Relaxed crystal structures

MgZr3H8 (Pm-3m), relaxed in r2SCAN:
{"group": "Pm-3m", "cell": {"a": 4.759}, "sites": [["Mg", "1a", 0, 0, 0], ["Zr", "3c", 0, 0.5, 0.5], ["H", "8g", 0.2484, 0.2484, 0.2484]]}

K3Mg4H12 (Im-3m), relaxed in r2SCAN:
{"group": "Im-3m", "cell": {"a": 7.916}, "sites": [["K", "6b", 0, 0.5, 0.5], ["Mg", "8c", 0.25, 0.25, 0.25], ["H", "24h", 0, 0.2566, 0.2566]]}

K4LiMg3H12 (Im-3m), relaxed in r2SCAN:
{"group": "Im-3m", "cell": {"a": 8.017}, "sites": [["Li", "2a", 0, 0, 0], ["Mg", "6b", 0, 0.5, 0.5], ["K", "8c", 0.25, 0.25, 0.25], ["H", "12e", 0.2579, 0, 0], ["H", "12d", 0.25, 0, 0.5]]}

ScMg2H7 (I4/mmm), relaxed in r2SCAN:
{"group": "I4/mmm", "cell": {"a": 3.248, "c": 14.838}, "sites": [["Sc", "2a", 0, 0, 0], ["Mg", "4e", 0, 0, 0.3303], ["H", "2b", 0, 0, 0.5], ["H", "8g", 0, 0.5, 0.0906], ["H", "4d", 0, 0.5, 0.25]]}

NaMgPtH6 (F-43m), relaxed in r2SCAN:
{"group": "F-43m", "cell": {"a": 6.828}, "sites": [["Pt", "4a", 0, 0, 0], ["Mg", "4c", 0.25, 0.25, 0.25], ["Na", "4d", 0.75, 0.75, 0.75], ["H", "24f", 0.2489, 0, 0]]}

NaMgNiH6 (F-43m), relaxed in r2SCAN:
{"group": "F-43m", "cell": {"a": 6.555}, "sites": [["Ni", "4a", 0, 0, 0], ["Mg", "4c", 0.25, 0.25, 0.25], ["Na", "4d", 0.75, 0.75, 0.75], ["H", "24f", 0.2366, 0, 0]]}

SrMg2FeH8 (P-3m1), relaxed in PBE:
{"group": "P-3m1", "cell": {"a": 4.492, "c": 6.581}, "sites": [["Fe", "1a", 0, 0, 0], ["Sr", "1b", 0, 0, 0.5], ["Mg", "2d", "1/3", "2/3", 0.1217], ["H", "2d", "1/3", "2/3", 0.4127], ["H", "6i", 0.8392, 0.1608, 0.144]]}

KMg2NiH8 (P-3m1), relaxed in PBE:
{"group": "P-3m1", "cell": {"a": 4.408, "c": 8.06}, "sites": [["Ni", "1a", 0, 0, 0], ["K", "1b", 0, 0, 0.5], ["Mg", "2d", "1/3", "2/3", 0.1315], ["H", "2d", "1/3", "2/3", 0.3551], ["H", "6i", 0.8321, 0.1679, 0.1116]]}

KMg2NiH8 (P-3m1), relaxed in r2SCAN:
{"group": "P-3m1", "cell": {"a": 4.38, "c": 7.942}, "sites": [["Ni", "1a", 0, 0, 0], ["K", "1b", 0, 0, 0.5], ["Mg", "2d", "1/3", "2/3", 0.1324], ["H", "2d", "1/3", "2/3", 0.3577], ["H", "6i", 0.8334, 0.1666, 0.1121]]}

K3Na2Mg3H12 (R-3m), relaxed in r2SCAN:
{"group": "R-3m", "cell": {"a": 11.42, "c": 7.052}, "sites": [["Na", "3a", 0, 0, 0], ["Na", "3b", 0, 0, 0.5], ["Mg", "9e", 0.5, 0, 0], ["K", "9d", 0.5, 0, 0.5], ["H", "18h", 0.0883, 0.1766, 0.1848], ["H", "18g", 0.2499, 0, 0.5]]}

LiMgPdH6 (F-43m), relaxed in PBE:
{"group": "F-43m", "cell": {"a": 6.591}, "sites": [["Pd", "4a", 0, 0, 0], ["Mg", "4c", 0.25, 0.25, 0.25], ["Li", "4d", 0.75, 0.75, 0.75], ["H", "24f", 0.2587, 0, 0]]}

Mg3Ni2H12 (P-4m2), relaxed in r2SCAN:
{"group": "P-4m2", "cell": {"a": 4.456, "c": 6.355}, "sites": [["Mg", "1a", 0, 0, 0], ["Mg", "1b", 0.5, 0.5, 0], ["Mg", "1c", 0.5, 0.5, 0.5], ["Ni", "2g", 0, 0.5, 0.2374], ["H", "2g", 0, 0.5, 0.4787], ["H", "2g", 0, 0.5, -0.0058], ["H", "8l", 0.2446, 0.2544, 0.242]]}
